Relaxed structures: R-3m RbSmO2(0001) on Pnma CaSc2O4(100)

6 cells of RbSmO2(0001) on 2 of CaSc2O4(100), with [1-100] along [010]; the film is strained by +3.6% and +1.5% in the plane and −1.1% along its normal. The learned potential PET-MAD placed the film on the substrate, for up to three pairs of terminations. DFT then relaxed up to 6 Å on each side of the interface, with the rest of the substrate held and the rest of the film rigid, and the same atoms of each slab alone.

The interface (16 Ca, 100 O, 18 Rb, 32 Sc and 18 Sm atoms), relaxed in r2SCAN+rVV10:
184
Lattice="6.2789 0 0 0 11.1033 0 0 0 51.2" pbc="T T F"
Ca 2.359 9.276 6.71
Ca 5.499 9.276 6.71
O 0.787 7.644 6.848
O 3.926 7.644 6.848
O 0.787 10.876 7.412
O 3.926 10.876 7.412
O 2.355 4.758 8.018
O 5.495 4.758 8.018
Sc 2.355 6.735 8.007
Sc 5.494 6.735 8.007
Sc 2.354 1.167 8.116
Sc 5.494 1.167 8.116
O 0.785 2.292 8.583
O 3.924 2.292 8.583
O 2.356 8.765 8.973
O 5.496 8.765 8.973
Sc 0.786 4.314 9.212
Sc 3.926 4.314 9.212
O 0.788 6.429 9.466
O 3.927 6.429 9.466
Sc 0.787 9.883 9.56
Sc 3.926 9.883 9.56
O 2.355 0.263 9.888
O 5.495 0.263 9.888
O 2.354 3.622 10.687
O 5.494 3.622 10.687
Ca 0.784 1.822 11.053
Ca 3.923 1.822 11.053
Ca 2.356 7.175 11.089
Ca 5.496 7.175 11.089
O 0.785 9.201 11.477
O 3.924 9.201 11.477
O 0.785 5.813 12.25
O 3.924 5.813 12.25
O 2.355 0.845 12.668
O 5.494 0.845 12.668
Sc 2.355 4.363 12.668
Sc 5.494 4.363 12.668
Sc 2.355 9.858 12.755
Sc 5.494 9.858 12.755
O 0.785 3.153 13.226
O 3.924 3.153 13.226
O 2.355 7.95 13.618
O 5.494 7.95 13.618
Sc 0.785 1.245 14.09
Sc 3.924 1.245 14.09
Sc 0.785 6.74 14.176
Sc 3.924 6.74 14.176
O 0.785 10.259 14.177
O 3.924 10.259 14.177
O 2.355 5.29 14.594
O 5.494 5.29 14.594
O 2.355 1.916 15.384
O 5.494 1.916 15.384
Ca 0.785 3.852 15.725
Ca 3.924 3.852 15.725
Ca 2.355 9.404 15.831
Ca 5.494 9.404 15.831
O 0.785 7.467 16.171
O 3.924 7.467 16.171
O 0.785 10.842 16.961
O 3.924 10.842 16.961
Sc 2.355 1.189 17.379
Sc 5.494 1.189 17.379
O 2.355 4.707 17.379
O 5.494 4.707 17.379
Sc 2.355 6.797 17.465
Sc 5.494 6.797 17.465
O 0.785 2.398 17.937
O 3.924 2.398 17.937
O 2.355 8.705 18.329
O 5.494 8.705 18.329
Sc 0.785 4.306 18.801
Sc 3.924 4.306 18.801
O 0.785 6.396 18.887
O 3.924 6.396 18.887
Sc 0.785 9.915 18.887
Sc 3.924 9.915 18.887
O 2.355 0.261 19.305
O 5.494 0.261 19.305
O 2.352 3.666 20.071
O 5.494 3.663 20.067
Ca 0.79 1.657 20.421
Ca 3.922 1.657 20.42
Ca 2.351 7.338 20.5
Ca 5.499 7.333 20.489
O 0.789 9.16 20.922
O 3.934 9.156 20.925
O 3.927 5.813 21.631
O 0.779 5.817 21.663
O 2.363 0.84 22.049
O 5.5 0.847 22.039
Sc 2.346 4.286 22.043
Sc 5.493 4.285 22.033
Sc 5.508 9.879 22.324
Sc 2.375 9.868 22.378
O 0.779 3.146 22.457
O 3.921 3.154 22.456
O 2.351 7.851 23.162
O 5.499 7.874 23.156
Sc 3.944 6.619 23.396
Sc 0.78 1.313 23.457
Sc 3.952 1.337 23.457
Sc 0.771 6.607 23.451
O 0.808 10.371 23.612
O 3.955 10.364 23.617
O 2.346 5.262 24.109
O 5.473 5.262 24.1
O 2.339 2.117 24.657
O 5.48 2.083 24.659
Ca 0.733 3.669 25.307
Ca 3.868 3.793 25.326
Rb 5.762 9.416 25.765
Rb 2.62 10.893 26.002
Rb 2.759 7.355 26.086
O 3.67 5.043 27.37
O 0.629 3.507 27.589
O 0.698 7.311 27.749
O 3.78 1.588 27.852
O 3.819 9.077 27.857
O 0.67 10.824 27.931
Sm 1.672 1.663 28.818
Sm 4.805 3.472 28.772
Sm 1.694 5.302 28.77
Sm 4.941 7.256 28.897
Sm 4.841 10.965 28.936
Sm 1.726 9.06 29.019
O 5.875 5.332 29.895
O 5.893 1.699 30.027
O 2.716 3.543 29.956
O 2.801 7.091 29.953
O 5.891 8.947 30.121
O 2.751 10.917 30.112
Rb 3.796 1.635 32.075
Rb 0.657 3.485 32.075
Rb 3.796 5.336 32.075
Rb 0.657 7.186 32.075
Rb 3.796 9.037 32.075
Rb 0.657 10.887 32.075
O 1.699 1.634 34.135
O 4.839 3.485 34.135
O 1.699 5.335 34.135
O 4.839 7.186 34.135
O 1.699 9.036 34.135
O 4.839 10.887 34.135
Sm 5.89 1.634 35.291
Sm 2.751 3.485 35.291
Sm 5.89 5.335 35.291
Sm 2.751 7.186 35.291
Sm 5.89 9.036 35.291
Sm 2.751 10.887 35.291
O 3.802 1.634 36.448
O 0.663 3.484 36.448
O 3.802 5.335 36.448
O 0.663 7.185 36.448
O 3.802 9.036 36.448
O 0.663 10.886 36.448
Rb 1.703 1.635 38.508
Rb 4.843 3.485 38.508
Rb 1.703 5.336 38.508
Rb 4.843 7.186 38.508
Rb 1.703 9.037 38.508
Rb 4.843 10.887 38.508
O 2.694 3.48 40.532
O 2.694 7.181 40.532
O 2.694 10.882 40.532
O 5.924 1.632 40.586
O 5.924 5.333 40.586
O 5.924 9.034 40.586
Sm 3.804 1.633 41.604
Sm 3.804 5.334 41.604
Sm 3.804 9.035 41.604
Sm 0.626 3.476 41.715
Sm 0.626 7.177 41.715
Sm 0.626 10.878 41.715
O 4.775 3.481 42.645
O 4.775 7.182 42.645
O 4.775 10.883 42.645
O 1.788 1.634 42.787
O 1.788 5.335 42.787
O 1.788 9.036 42.787
Rb 2.863 3.486 44.568
Rb 2.863 7.187 44.568
Rb 2.863 10.888 44.568

The strained slab of R-3m RbSmO2(0001) alone (36 O, 18 Rb and 18 Sm atoms), relaxed in r2SCAN+rVV10:
72
Lattice="6.2789 0 0 0 11.1033 0 0 0 32" pbc="T T F"
Rb 2.642 3.465 6.671
Rb 2.641 7.166 6.67
Rb 2.641 10.867 6.671
O 3.721 1.614 8.376
O 3.721 5.316 8.376
O 3.72 9.015 8.376
O 0.771 3.464 8.539
O 0.772 7.166 8.539
O 0.77 10.868 8.539
Sm 4.899 3.464 9.503
Sm 4.897 7.166 9.502
Sm 4.899 10.868 9.503
Sm 1.729 1.615 9.661
Sm 1.729 5.316 9.661
Sm 1.728 9.016 9.661
O 5.858 1.615 10.684
O 5.86 5.315 10.684
O 5.86 9.017 10.684
O 2.833 3.465 10.761
O 2.833 7.165 10.761
O 2.832 10.867 10.761
Rb 3.822 1.616 12.782
Rb 0.682 3.467 12.782
Rb 3.822 5.317 12.782
Rb 0.682 7.168 12.782
Rb 3.822 9.018 12.782
Rb 0.682 10.869 12.782
O 1.725 1.616 14.842
O 4.864 3.466 14.842
O 1.725 5.317 14.842
O 4.864 7.167 14.842
O 1.725 9.018 14.842
O 4.864 10.868 14.842
Sm 5.916 1.616 15.998
Sm 2.776 3.466 15.998
Sm 5.916 5.317 15.998
Sm 2.776 7.167 15.998
Sm 5.916 9.018 15.998
Sm 2.776 10.868 15.998
O 3.828 1.615 17.155
O 0.688 3.466 17.155
O 3.828 5.316 17.155
O 0.688 7.167 17.155
O 3.828 9.017 17.155
O 0.688 10.868 17.155
Rb 1.729 1.616 19.214
Rb 4.868 3.467 19.214
Rb 1.729 5.317 19.214
Rb 4.868 7.168 19.214
Rb 1.729 9.018 19.214
Rb 4.868 10.869 19.214
O 2.72 3.462 21.238
O 2.72 7.163 21.238
O 2.72 10.864 21.238
O 5.949 1.613 21.293
O 5.949 5.314 21.293
O 5.949 9.016 21.293
Sm 3.83 1.614 22.311
Sm 3.83 5.315 22.311
Sm 3.83 9.016 22.311
Sm 0.652 3.458 22.421
Sm 0.652 7.159 22.421
Sm 0.652 10.86 22.421
O 4.8 3.462 23.351
O 4.8 7.164 23.351
O 4.8 10.865 23.351
O 1.813 1.616 23.493
O 1.813 5.317 23.493
O 1.813 9.018 23.493
Rb 2.889 3.468 25.275
Rb 2.889 7.169 25.275
Rb 2.889 10.87 25.275
